Relaxed structures from a DFT study of Si substituting for Al at the Σ5 (310)[001] symmetric tilt grain boundary in θ-CuAl2

They can include metastable forms and reference structures, such as a clean host or a free molecule. Learned potentials proposed many of the starting structures, and made any amorphous part.

A periodic cell (Al111Cu56Si), relaxed in r2SCAN with the first 28 atoms held:
168
Lattice="9.5995 0 0 -2.3999 9.4891 0 0 0 26.7024" pbc="T T T"
Cu 1.197 1.057 0
Cu 3.603 1.057 0
Cu 5.996 1.057 0
Cu 8.403 1.057 0
Al 0 3.394 0
Al 4.8 3.394 0
Al 2.4 5.23 0
Al 7.2 5.23 0
Al 0 6.384 0
Al 4.8 6.384 0
Al 2.4 8.301 0
Al 7.2 8.301 0
Al 0 8.804 1.514
Al 4.8 8.804 1.514
Al 2.4 2.554 1.641
Al 7.2 2.554 1.641
Cu -1.173 4.744 1.987
Cu 1.174 4.744 1.987
Cu 3.627 4.744 1.987
Cu 5.973 4.744 1.987
Cu -1.173 4.744 24.716
Cu 1.174 4.744 24.716
Cu 3.627 4.744 24.716
Cu 5.973 4.744 24.716
Al 2.4 2.554 25.062
Al 7.2 2.554 25.062
Al 0 8.804 25.188
Al 4.8 8.804 25.188
Al 0.002 0.731 2.245
Al 4.8 0.73 2.245
Al 2.401 6.95 2.277
Al 7.198 6.949 2.277
Al -0.003 3.119 3.522
Al 4.796 3.117 3.521
Al -0.002 6.304 3.616
Al 4.797 6.303 3.625
Cu -1.198 8.565 3.791
Cu 1.193 8.566 3.793
Cu 3.601 8.566 3.795
Cu 5.992 8.566 3.794
Al 2.398 1.312 4.078
Al 7.198 1.311 4.081
Al 2.398 4.501 4.219
Al 7.197 4.5 4.218
Al 2.392 6.938 5.383
Al 7.181 6.939 5.383
Al -0.006 0.592 5.475
Al 4.795 0.594 5.477
Cu 1.194 2.832 5.738
Cu 3.591 2.832 5.738
Cu 5.993 2.834 5.736
Cu 8.39 2.83 5.737
Al -0.015 5.077 5.998
Al 4.786 5.082 6.011
Al -0.014 8.296 6.051
Al 4.789 8.292 6.06
Al 2.379 1.202 7.3
Al 7.183 1.201 7.307
Al 2.382 4.419 7.345
Al 7.186 4.411 7.35
Cu -1.221 6.66 7.6
Cu 1.175 6.663 7.601
Cu 3.582 6.67 7.637
Cu 5.972 6.662 7.638
Al 2.385 8.893 7.913
Al 7.162 8.888 7.909
Al 4.786 2.541 7.968
Al -0.023 2.558 7.976
Al -0.029 4.995 9.129
Al 4.769 4.975 9.118
Al -0.03 8.198 9.246
Al 4.769 8.132 9.379
Cu 1.174 0.948 9.558
Cu 5.981 0.919 9.58
Cu 8.365 0.918 9.573
Cu 3.561 0.95 9.565
Al 2.369 3.211 9.739
Al 7.169 3.197 9.745
Al 2.343 6.378 9.817
Al 7.202 6.377 9.818
Al 4.769 2.571 11.045
Al -0.032 2.554 11.106
Al 2.334 8.768 11.095
Al 7.199 8.77 11.095
Cu 1.205 4.753 11.36
Cu 3.561 4.816 11.385
Cu 5.973 4.817 11.384
Cu 8.329 4.75 11.356
Al -0.03 6.95 11.694
Si 4.768 6.962 11.678
Al 2.36 0.711 11.843
Al 7.178 0.738 11.847
Al -0.04 1.154 13.349
Al 4.776 1.179 13.34
Al 4.765 4.06 13.348
Cu -1.241 8.42 13.346
Cu 1.171 8.441 13.345
Cu 3.572 8.395 13.305
Cu 5.957 8.381 13.304
Al 2.278 3.112 13.376
Al 7.254 3.11 13.392
Al -0.035 4.415 13.352
Al 2.38 6.104 13.352
Al 7.146 6.099 13.352
Al 7.174 0.641 14.859
Al 2.359 0.669 14.864
Al -0.033 6.941 14.995
Al 4.764 6.935 15.024
Cu 3.542 4.739 15.303
Cu 5.987 4.737 15.304
Cu 1.194 4.74 15.355
Cu 8.336 4.734 15.357
Al -0.033 2.533 15.595
Al 4.767 2.524 15.643
Al 2.368 8.745 15.584
Al 7.159 8.738 15.587
Al 2.373 6.362 16.87
Al 7.164 6.359 16.87
Al 2.366 3.178 16.966
Al 7.164 3.176 16.968
Cu 1.171 0.916 17.134
Cu 3.562 0.914 17.137
Cu 5.975 0.911 17.13
Cu 8.367 0.917 17.132
Al -0.028 8.175 17.437
Al 4.774 8.179 17.443
Al -0.03 4.981 17.576
Al 4.765 4.984 17.552
Al -0.019 2.542 18.727
Al 4.782 2.547 18.723
Al 2.371 8.885 18.815
Al 7.17 8.885 18.814
Cu 1.174 6.65 19.086
Cu 3.576 6.648 19.086
Cu 5.973 6.643 19.085
Cu -1.225 6.653 19.087
Al 2.379 1.193 19.4
Al 7.18 1.191 19.399
Al 2.383 4.405 19.351
Al 7.184 4.403 19.35
Al -0.014 8.284 20.648
Al 4.786 8.282 20.647
Al -0.019 5.071 20.698
Al 4.781 5.072 20.701
Cu 1.192 2.827 20.965
Cu 3.59 2.824 20.961
Cu 5.991 2.828 20.963
Cu 8.389 2.823 20.965
Al -0.006 0.59 21.232
Al 4.796 0.589 21.231
Al 2.384 6.931 21.323
Al 7.183 6.931 21.323
Al 2.398 4.494 22.484
Al 7.197 4.494 22.483
Al 2.393 1.304 22.62
Al 7.191 1.305 22.622
Cu -1.198 8.56 22.91
Cu 1.192 8.562 22.913
Cu 3.601 8.56 22.91
Cu 5.992 8.562 22.913
Al 0 6.3 23.08
Al 4.8 6.3 23.081
Al -0.003 3.118 23.181
Al 4.796 3.118 23.179
Al 2.399 6.948 24.429
Al 7.198 6.946 24.428
Al 0.002 0.726 24.456
Al 4.803 0.725 24.456

A periodic cell (Al111Cu56Si), relaxed in r2SCAN with the first 28 atoms held:
168
Lattice="9.5995 0 0 -2.3999 9.4891 0 0 0 26.7024" pbc="T T T"
Cu 1.197 1.057 0
Cu 3.603 1.057 0
Cu 5.996 1.057 0
Cu 8.403 1.057 0
Al 0 3.394 0
Al 4.8 3.394 0
Al 2.4 5.23 0
Al 7.2 5.23 0
Al 0 6.384 0
Al 4.8 6.384 0
Al 2.4 8.301 0
Al 7.2 8.301 0
Al 0 8.804 1.514
Al 4.8 8.804 1.514
Al 2.4 2.554 1.641
Al 7.2 2.554 1.641
Cu -1.173 4.744 1.987
Cu 1.174 4.744 1.987
Cu 3.627 4.744 1.987
Cu 5.973 4.744 1.987
Cu -1.173 4.744 24.716
Cu 1.174 4.744 24.716
Cu 3.627 4.744 24.716
Cu 5.973 4.744 24.716
Al 2.4 2.554 25.062
Al 7.2 2.554 25.062
Al 0 8.804 25.188
Al 4.8 8.804 25.188
Al 0 0.737 2.244
Al 4.8 0.739 2.241
Al 2.398 6.952 2.274
Al 7.197 6.951 2.275
Al -0.006 3.122 3.522
Al 4.799 3.12 3.523
Al -0.004 6.311 3.614
Al 4.798 6.311 3.616
Cu -1.199 8.572 3.787
Cu 1.191 8.576 3.786
Cu 3.601 8.575 3.786
Cu 5.992 8.573 3.789
Al 2.397 1.319 4.08
Al 7.2 1.321 4.083
Al 2.397 4.508 4.215
Al 7.198 4.509 4.216
Al 7.186 6.949 5.38
Al 2.384 6.953 5.365
Al -0.006 0.612 5.46
Al 4.795 0.611 5.461
Cu 1.193 2.849 5.731
Cu 3.593 2.845 5.734
Cu 5.996 2.848 5.739
Cu 8.39 2.847 5.74
Al -0.02 5.093 6.004
Al 4.793 5.092 6.005
Al -0.015 8.316 6.047
Al 4.789 8.313 6.046
Al 2.382 1.227 7.303
Al 7.186 1.218 7.303
Al 2.384 4.435 7.333
Al 7.185 4.429 7.364
Cu -1.222 6.686 7.616
Cu 1.174 6.687 7.594
Cu 3.581 6.687 7.59
Cu 5.978 6.682 7.616
Al 2.377 8.917 7.89
Al 7.177 8.921 7.883
Al -0.012 2.575 7.971
Al 4.782 2.574 7.97
Al -0.044 5.022 9.12
Al 4.79 5.024 9.12
Al -0.031 8.204 9.274
Al 4.777 8.206 9.262
Cu 1.179 0.946 9.563
Cu 3.567 0.949 9.565
Cu 5.981 0.949 9.562
Cu 8.369 0.949 9.565
Al 2.372 3.233 9.723
Al 7.175 3.219 9.755
Al 2.376 6.429 9.786
Al 7.174 6.367 9.844
Al -0.018 2.578 11.028
Al 4.764 2.57 11.03
Al 2.372 8.777 11.106
Al 7.168 8.761 11.098
Cu 1.186 4.847 11.292
Cu 3.554 4.832 11.29
Cu 5.988 4.748 11.426
Cu 8.352 4.757 11.425
Al -0.053 6.975 11.721
Al 4.793 6.962 11.71
Al 2.369 0.726 11.845
Al 7.172 0.716 11.847
Al -0.05 1.192 13.34
Al 4.794 1.191 13.349
Al 0.145 4.069 13.314
Al 4.589 4.061 13.316
Al 2.368 6.101 13.306
Cu 3.565 8.439 13.346
Al 7.17 3.174 13.37
Al 7.166 6.13 13.356
Cu 5.97 8.443 13.351
Cu -1.234 8.467 13.363
Cu 1.171 8.466 13.357
Si 2.365 2.957 13.983
Al 7.17 0.678 14.874
Al 2.368 0.607 14.959
Al -0.033 6.913 14.968
Al 4.769 6.917 14.966
Cu 5.981 4.704 15.253
Cu 8.351 4.7 15.251
Cu 1.189 4.744 15.366
Cu 3.545 4.747 15.366
Al 7.156 8.743 15.609
Al 2.378 8.757 15.601
Al -0.038 2.501 15.666
Al 4.774 2.505 15.671
Al 7.173 6.32 16.834
Al 2.369 6.367 16.883
Al 2.367 3.135 16.986
Al 7.167 3.179 16.953
Cu 1.168 0.879 17.192
Cu 3.571 0.884 17.194
Cu 5.98 0.899 17.163
Cu 8.36 0.898 17.164
Al -0.028 8.137 17.426
Al 4.774 8.145 17.417
Al -0.047 4.962 17.558
Al 4.784 4.963 17.557
Al -0.022 2.531 18.742
Al 4.785 2.533 18.741
Al 2.376 8.855 18.833
Al 7.168 8.855 18.836
Cu -1.225 6.624 19.08
Cu 1.173 6.62 19.093
Cu 3.579 6.63 19.088
Cu 5.977 6.626 19.071
Al 7.184 4.383 19.345
Al 2.378 1.169 19.436
Al 7.18 1.174 19.422
Al 2.386 4.39 19.359
Al 4.788 8.261 20.648
Al -0.024 5.056 20.705
Al 4.788 5.059 20.697
Al -0.013 8.254 20.655
Cu 1.191 2.818 20.975
Cu 3.59 2.814 20.973
Cu 5.992 2.817 20.972
Cu 8.388 2.813 20.973
Al -0.005 0.581 21.243
Al 4.795 0.58 21.242
Al 2.387 6.921 21.326
Al 7.183 6.918 21.319
Al 2.397 4.485 22.488
Al 7.198 4.485 22.488
Al 2.393 1.295 22.628
Al 7.194 1.295 22.629
Cu -1.199 8.55 22.914
Cu 1.193 8.553 22.918
Cu 3.602 8.552 22.913
Cu 5.992 8.553 22.914
Al -0.001 6.294 23.082
Al 4.801 6.293 23.078
Al -0.005 3.113 23.187
Al 4.796 3.11 23.188
Al 2.399 6.944 24.431
Al 7.196 6.943 24.43
Al 0.001 0.721 24.456
Al 4.802 0.722 24.457

A periodic cell (Al111Cu56Si), relaxed in r2SCAN with the first 28 atoms held:
168
Lattice="9.5995 0 0 -2.3999 9.4891 0 0 0 26.7024" pbc="T T T"
Cu 1.197 1.057 0
Cu 3.603 1.057 0
Cu 5.996 1.057 0
Cu 8.403 1.057 0
Al 0 3.394 0
Al 4.8 3.394 0
Al 2.4 5.23 0
Al 7.2 5.23 0
Al 0 6.384 0
Al 4.8 6.384 0
Al 2.4 8.301 0
Al 7.2 8.301 0
Al 0 8.804 1.514
Al 4.8 8.804 1.514
Al 2.4 2.554 1.641
Al 7.2 2.554 1.641
Cu -1.173 4.744 1.987
Cu 1.174 4.744 1.987
Cu 3.627 4.744 1.987
Cu 5.973 4.744 1.987
Cu -1.173 4.744 24.716
Cu 1.174 4.744 24.716
Cu 3.627 4.744 24.716
Cu 5.973 4.744 24.716
Al 2.4 2.554 25.062
Al 7.2 2.554 25.062
Al 0 8.804 25.188
Al 4.8 8.804 25.188
Al -0.001 0.723 2.245
Al 4.8 0.723 2.244
Al 2.399 6.945 2.273
Al 7.198 6.945 2.273
Al -0.005 3.11 3.514
Al 4.797 3.109 3.515
Al -0.004 6.295 3.621
Al 4.798 6.293 3.623
Cu -1.2 8.551 3.788
Cu 1.192 8.553 3.788
Cu 3.601 8.553 3.79
Cu 5.991 8.552 3.792
Al 2.397 1.296 4.075
Al 7.199 1.298 4.072
Al 2.398 4.485 4.215
Al 7.197 4.486 4.215
Al 2.387 6.922 5.379
Al 7.184 6.918 5.386
Al -0.007 0.581 5.46
Al 4.793 0.581 5.461
Cu 1.193 2.817 5.728
Cu 3.592 2.816 5.732
Cu 5.994 2.817 5.73
Cu 8.39 2.814 5.731
Al -0.021 5.057 6.001
Al 4.792 5.06 6.007
Al -0.015 8.253 6.049
Al 4.787 8.26 6.056
Al 2.382 1.169 7.269
Al 7.183 1.175 7.283
Al 2.385 4.389 7.345
Al 7.183 4.382 7.36
Cu -1.224 6.623 7.628
Cu 1.174 6.621 7.612
Cu 3.581 6.629 7.617
Cu 5.979 6.626 7.636
Al 2.381 8.855 7.874
Al 7.17 8.856 7.871
Al -0.021 2.531 7.962
Al 4.788 2.533 7.962
Al -0.042 4.962 9.148
Al 4.786 4.964 9.15
Al -0.028 8.137 9.281
Al 4.771 8.144 9.29
Cu 1.171 0.88 9.511
Cu 3.575 0.885 9.511
Cu 5.984 0.9 9.541
Cu 8.363 0.897 9.543
Al 2.372 3.134 9.722
Al 7.173 3.18 9.756
Al 2.371 6.371 9.823
Al 7.175 6.323 9.876
Al -0.035 2.499 11.04
Al 4.777 2.503 11.037
Al 7.158 8.742 11.098
Al 2.378 8.755 11.105
Cu 1.191 4.747 11.339
Cu 3.549 4.747 11.338
Cu 5.984 4.702 11.454
Cu 8.355 4.698 11.454
Al 2.368 0.611 11.746
Al -0.031 6.916 11.739
Al 4.771 6.918 11.742
Al 7.168 0.677 11.832
Si 2.372 2.964 12.716
Al 7.17 3.174 13.342
Al 7.167 6.131 13.343
Cu -1.237 8.469 13.342
Cu 1.169 8.467 13.348
Al -0.059 1.192 13.368
Al 4.789 1.192 13.36
Al 0.148 4.066 13.393
Al 4.59 4.062 13.392
Al 2.365 6.098 13.397
Cu 3.561 8.438 13.36
Cu 5.967 8.442 13.355
Al 2.364 0.715 14.865
Al 7.167 0.716 14.858
Al -0.061 6.974 14.983
Al 4.789 6.96 14.996
Cu 5.984 4.748 15.28
Cu 8.346 4.758 15.276
Cu 1.181 4.85 15.415
Cu 3.55 4.832 15.416
Al 2.367 8.782 15.601
Al 7.161 8.761 15.609
Al -0.023 2.581 15.679
Al 4.76 2.571 15.676
Al 2.372 6.428 16.922
Al 7.168 6.364 16.863
Al 2.364 3.233 16.985
Al 7.167 3.22 16.952
Cu 1.174 0.947 17.139
Cu 3.561 0.95 17.142
Cu 5.976 0.949 17.14
Cu 8.364 0.95 17.14
Al -0.031 8.206 17.431
Al 4.777 8.208 17.445
Al -0.049 5.023 17.586
Al 4.786 5.025 17.585
Al -0.016 2.576 18.733
Al 4.779 2.575 18.733
Al 2.371 8.917 18.816
Al 7.169 8.921 18.823
Cu -1.225 6.688 19.088
Cu 1.171 6.687 19.112
Cu 3.578 6.688 19.116
Cu 5.975 6.681 19.09
Al 7.183 4.43 19.339
Al 2.377 1.228 19.401
Al 7.181 1.218 19.401
Al 2.382 4.437 19.373
Al -0.025 5.094 20.702
Al 4.787 5.091 20.7
Al -0.016 8.316 20.658
Al 4.789 8.314 20.658
Cu 1.19 2.849 20.972
Cu 3.589 2.843 20.969
Cu 5.993 2.849 20.964
Cu 8.387 2.846 20.963
Al -0.007 0.611 21.241
Al 4.795 0.612 21.243
Al 7.184 6.949 21.325
Al 2.383 6.953 21.34
Al 2.397 4.507 22.487
Al 7.197 4.509 22.486
Al 2.392 1.318 22.623
Al 7.194 1.319 22.619
Cu -1.199 8.571 22.916
Cu 1.192 8.576 22.919
Cu 3.602 8.574 22.916
Cu 5.992 8.574 22.916
Al -0.001 6.312 23.088
Al 4.801 6.311 23.086
Al -0.007 3.123 23.181
Al 4.797 3.122 23.18
Al 2.399 6.951 24.429
Al 7.197 6.951 24.43
Al 0.001 0.733 24.459
Al 4.802 0.738 24.46

A slab (Al111Cu56Si), relaxed in r2SCAN with the first 28 atoms held:
168
Lattice="9.5995 0 0 -2.3999 9.4891 0 0 0 38.23" pbc="T T F"
Cu -1.171 4.779 16.171
Cu 1.175 4.779 16.171
Cu 3.628 4.779 16.171
Cu 5.974 4.779 16.171
Al 2.402 2.585 16.505
Al 7.201 2.585 16.505
Al 0.002 8.845 16.641
Al 4.801 8.845 16.641
Al 0.002 6.408 18.136
Al 4.801 6.408 18.136
Cu 1.198 1.093 18.152
Cu 3.605 1.093 18.152
Cu 5.998 1.093 18.152
Cu 8.405 1.093 18.152
Al 0.002 3.423 18.158
Al 4.801 3.423 18.158
Al 2.402 5.254 18.166
Al 7.201 5.254 18.166
Al 2.402 8.339 18.163
Al 7.201 8.339 18.163
Al 0.002 8.835 19.67
Al 4.801 8.835 19.67
Al 2.402 2.576 19.808
Al 7.201 2.576 19.808
Cu -1.171 4.767 20.154
Cu 1.176 4.767 20.154
Cu 3.628 4.767 20.154
Cu 5.975 4.767 20.154
Al 2.411 0.14 6.517
Al 7.211 0.14 6.517
Al 0.006 6.914 6.587
Al 4.807 6.914 6.587
Cu -1.18 4.747 6.79
Cu 1.2 4.748 6.788
Cu 3.62 4.747 6.79
Cu 6 4.748 6.788
Al 2.412 8.761 7.138
Al 7.212 8.761 7.138
Al 0.01 2.615 7.182
Al 4.81 2.615 7.182
Al 2.408 3.213 8.347
Al 7.208 3.213 8.347
Al 2.412 6.341 8.286
Al 7.211 6.341 8.286
Cu 1.213 0.977 8.627
Cu 3.604 0.977 8.627
Cu 6.013 0.977 8.627
Cu 8.404 0.977 8.627
Al 0.015 5.065 9.02
Al 4.815 5.065 9.02
Al 0.011 8.245 8.975
Al 4.81 8.245 8.975
Al 0.003 2.603 10.166
Al 4.803 2.603 10.166
Al 2.41 8.929 10.276
Al 7.21 8.929 10.276
Cu -1.191 6.696 10.546
Cu 1.216 6.697 10.547
Cu 3.609 6.696 10.547
Cu 6.016 6.697 10.547
Al 2.411 4.45 10.758
Al 7.211 4.45 10.758
Al 2.405 1.224 10.88
Al 7.205 1.224 10.88
Al 0.007 5.126 12.142
Al 4.806 5.126 12.142
Al 0.008 8.322 12.115
Al 4.808 8.322 12.115
Cu 1.205 2.884 12.399
Cu 3.602 2.885 12.403
Cu 6.005 2.884 12.399
Cu 8.401 2.885 12.403
Al 0.003 0.637 12.689
Al 4.803 0.637 12.689
Al 2.411 6.973 12.778
Al 7.211 6.973 12.778
Al 2.399 4.539 13.943
Al 7.199 4.539 13.942
Al 2.402 1.35 14.065
Al 7.202 1.35 14.065
Cu -1.194 8.601 14.37
Cu 1.201 8.599 14.368
Cu 3.606 8.601 14.37
Cu 6 8.599 14.368
Al 0.002 6.338 14.539
Al 4.802 6.338 14.54
Al 0.003 3.155 14.627
Al 4.802 3.155 14.627
Al -0.001 0.77 15.908
Al 4.798 0.77 15.908
Al 2.401 6.983 15.893
Al 7.201 6.983 15.893
Al 0 0.748 20.407
Al 4.801 0.748 20.406
Al 2.401 6.973 20.434
Al 7.2 6.973 20.434
Al 0.003 3.138 21.677
Al 4.803 3.138 21.675
Al 0.001 6.321 21.792
Al 4.801 6.321 21.793
Cu -1.194 8.581 21.953
Cu 1.198 8.581 21.958
Cu 3.605 8.581 21.956
Cu 5.999 8.581 21.959
Al 2.402 1.329 22.245
Al 7.202 1.329 22.243
Al 2.4 4.531 22.379
Al 7.199 4.53 22.378
Al 0.004 0.619 23.629
Al 4.803 0.619 23.631
Al 2.407 6.954 23.566
Al 7.205 6.955 23.566
Cu 1.204 2.864 23.894
Cu 3.601 2.866 23.89
Cu 6.005 2.863 23.893
Cu 8.401 2.866 23.893
Al 0.003 5.109 24.187
Al 4.803 5.108 24.187
Al 0.001 8.3 24.215
Al 4.803 8.296 24.219
Al 2.404 1.224 25.428
Al 7.21 1.221 25.428
Al 2.406 4.424 25.543
Al 7.204 4.423 25.544
Cu -1.193 6.678 25.809
Cu 1.206 6.678 25.806
Cu 3.61 6.673 25.82
Cu 6.006 6.672 25.817
Al 2.41 8.915 26.048
Al 7.205 8.918 26.046
Al 0.005 2.611 26.122
Al 4.804 2.606 26.113
Al 0.009 5.015 27.343
Al 4.81 5.003 27.348
Al 0.01 8.24 27.432
Al 4.812 8.236 27.448
Cu 1.212 0.984 27.664
Cu 3.603 0.982 27.662
Cu 6.016 0.981 27.667
Cu 8.406 0.983 27.664
Al 2.399 3.22 27.955
Al 7.214 3.22 27.954
Al 2.404 6.371 28.041
Al 7.208 6.375 28.044
Al 0.007 2.532 29.246
Al 4.806 2.541 29.181
Al 2.411 8.837 29.178
Al 7.212 8.85 29.191
Cu -1.189 4.764 29.608
Cu 1.203 4.764 29.606
Cu 3.618 4.758 29.623
Cu 5.998 4.757 29.624
Al 0.003 7.013 29.842
Al 2.395 0.649 29.923
Al 7.226 0.638 29.926
Al 4.809 7.005 29.872
Al 2.39 6.446 30.983
Al 7.223 6.446 30.991
Al 7.232 3.046 31.06
Al 2.39 3.051 31.064
Cu -1.202 8.548 31.422
Cu 1.207 8.537 31.411
Cu 3.603 8.533 31.42
Cu 6.021 8.54 31.428
Si 4.813 3.649 31.544
Al 0.005 1.215 31.639
Al 4.806 1.154 31.584
Al 0.011 3.912 31.718

A slab (Al111Cu56Si), relaxed in r2SCAN with the first 28 atoms held:
168
Lattice="9.5995 0 0 -2.3999 9.4891 0 0 0 38.23" pbc="T T F"
Cu -1.171 4.779 16.171
Cu 1.175 4.779 16.171
Cu 3.628 4.779 16.171
Cu 5.974 4.779 16.171
Al 2.402 2.585 16.505
Al 7.201 2.585 16.505
Al 0.002 8.845 16.641
Al 4.801 8.845 16.641
Al 0.002 6.408 18.136
Al 4.801 6.408 18.136
Cu 1.198 1.093 18.152
Cu 3.605 1.093 18.152
Cu 5.998 1.093 18.152
Cu 8.405 1.093 18.152
Al 0.002 3.423 18.158
Al 4.801 3.423 18.158
Al 2.402 5.254 18.166
Al 7.201 5.254 18.166
Al 2.402 8.339 18.163
Al 7.201 8.339 18.163
Al 0.002 8.835 19.67
Al 4.801 8.835 19.67
Al 2.402 2.576 19.808
Al 7.201 2.576 19.808
Cu -1.171 4.767 20.154
Cu 1.176 4.767 20.154
Cu 3.628 4.767 20.154
Cu 5.975 4.767 20.154
Al 2.413 0.142 6.517
Al 7.213 0.144 6.517
Al 0.011 6.917 6.589
Al 4.811 6.917 6.589
Cu -1.177 4.749 6.792
Cu 1.203 4.75 6.789
Cu 3.623 4.749 6.791
Cu 6.003 4.75 6.789
Al 2.414 8.764 7.139
Al 7.214 8.764 7.139
Al 0.012 2.617 7.182
Al 4.812 2.617 7.183
Al 2.41 3.215 8.347
Al 7.21 3.215 8.348
Al 2.414 6.343 8.286
Al 7.214 6.343 8.287
Cu 1.215 0.98 8.628
Cu 3.606 0.979 8.628
Cu 6.015 0.98 8.628
Cu 8.405 0.979 8.628
Al 0.018 5.066 9.021
Al 4.817 5.066 9.022
Al 0.012 8.248 8.976
Al 4.812 8.248 8.976
Al 0.005 2.605 10.166
Al 4.805 2.604 10.167
Al 2.412 8.931 10.277
Al 7.211 8.931 10.276
Cu -1.189 6.698 10.547
Cu 1.218 6.699 10.547
Cu 3.611 6.698 10.546
Cu 6.018 6.699 10.547
Al 2.413 4.452 10.758
Al 7.213 4.452 10.759
Al 2.407 1.226 10.88
Al 7.207 1.225 10.881
Al 0.008 5.128 12.142
Al 4.808 5.128 12.142
Al 0.009 8.324 12.115
Al 4.809 8.324 12.115
Cu 1.206 2.886 12.399
Cu 3.603 2.886 12.403
Cu 6.006 2.885 12.4
Cu 8.402 2.886 12.404
Al 0.004 0.638 12.689
Al 4.804 0.638 12.69
Al 2.412 6.974 12.778
Al 7.212 6.974 12.778
Al 2.4 4.54 13.942
Al 7.199 4.54 13.943
Al 2.403 1.351 14.065
Al 7.203 1.35 14.065
Cu -1.193 8.602 14.37
Cu 1.201 8.6 14.368
Cu 3.607 8.602 14.37
Cu 6.001 8.6 14.369
Al 0.003 6.339 14.54
Al 4.802 6.339 14.539
Al 0.003 3.156 14.627
Al 4.802 3.155 14.627
Al 0 0.771 15.908
Al 4.799 0.771 15.908
Al 2.402 6.984 15.892
Al 7.202 6.983 15.892
Al 0.002 0.746 20.407
Al 4.799 0.746 20.407
Al 2.399 6.972 20.434
Al 7.201 6.972 20.435
Al 0.002 3.139 21.676
Al 4.803 3.137 21.674
Al 0.001 6.319 21.792
Al 4.8 6.32 21.791
Cu -1.194 8.579 21.958
Cu 1.197 8.58 21.961
Cu 3.604 8.579 21.954
Cu 5.998 8.579 21.957
Al 2.401 1.327 22.241
Al 7.201 1.325 22.246
Al 2.4 4.529 22.381
Al 7.2 4.531 22.381
Al 0.001 0.616 23.631
Al 4.804 0.615 23.632
Al 2.405 6.955 23.567
Al 7.207 6.956 23.567
Cu 1.204 2.858 23.892
Cu 3.6 2.858 23.891
Cu 6.002 2.861 23.892
Cu 8.402 2.864 23.889
Al 0 5.109 24.182
Al 4.803 5.107 24.183
Al 0.002 8.302 24.225
Al 4.801 8.296 24.215
Al 2.404 1.222 25.442
Al 7.206 1.218 25.423
Al 2.403 4.431 25.52
Al 7.204 4.426 25.528
Cu -1.195 6.674 25.819
Cu 1.203 6.676 25.811
Cu 3.608 6.675 25.81
Cu 6.006 6.675 25.812
Al 0 2.6 26.119
Al 4.806 2.604 26.122
Al 2.401 8.918 26.052
Al 7.212 8.918 26.053
Al 0.007 5.005 27.339
Al 4.806 5.01 27.341
Al 0.008 8.238 27.446
Al 4.808 8.228 27.445
Cu 1.215 0.986 27.692
Cu 3.598 0.987 27.69
Cu 6.015 0.975 27.66
Cu 8.399 0.975 27.659
Al 2.404 3.217 27.929
Al 7.204 3.22 27.936
Al 2.405 6.382 28.032
Al 7.202 6.365 28.051
Al -0.013 2.517 29.239
Al 4.822 2.513 29.241
Al 2.395 8.861 29.193
Al 7.22 8.85 29.189
Cu -1.188 4.744 29.612
Cu 3.604 4.746 29.583
Cu 5.999 4.741 29.615
Cu 1.203 4.751 29.581
Al 7.209 0.631 29.927
Al -0.006 6.996 29.856
Al 4.81 6.968 29.853
Al 2.403 0.808 30.016
Si 2.408 3.147 31.023
Al 7.221 6.417 31.008
Al 2.384 6.455 30.964
Al 7.208 3.063 31.113
Cu 3.61 8.493 31.413
Cu 6.004 8.483 31.409
Cu -1.203 8.578 31.392
Cu 1.207 8.589 31.392
Al -0.14 1.167 31.628
Al 4.952 1.172 31.633
Al 0.074 3.831 31.678
Al 4.745 3.829 31.675
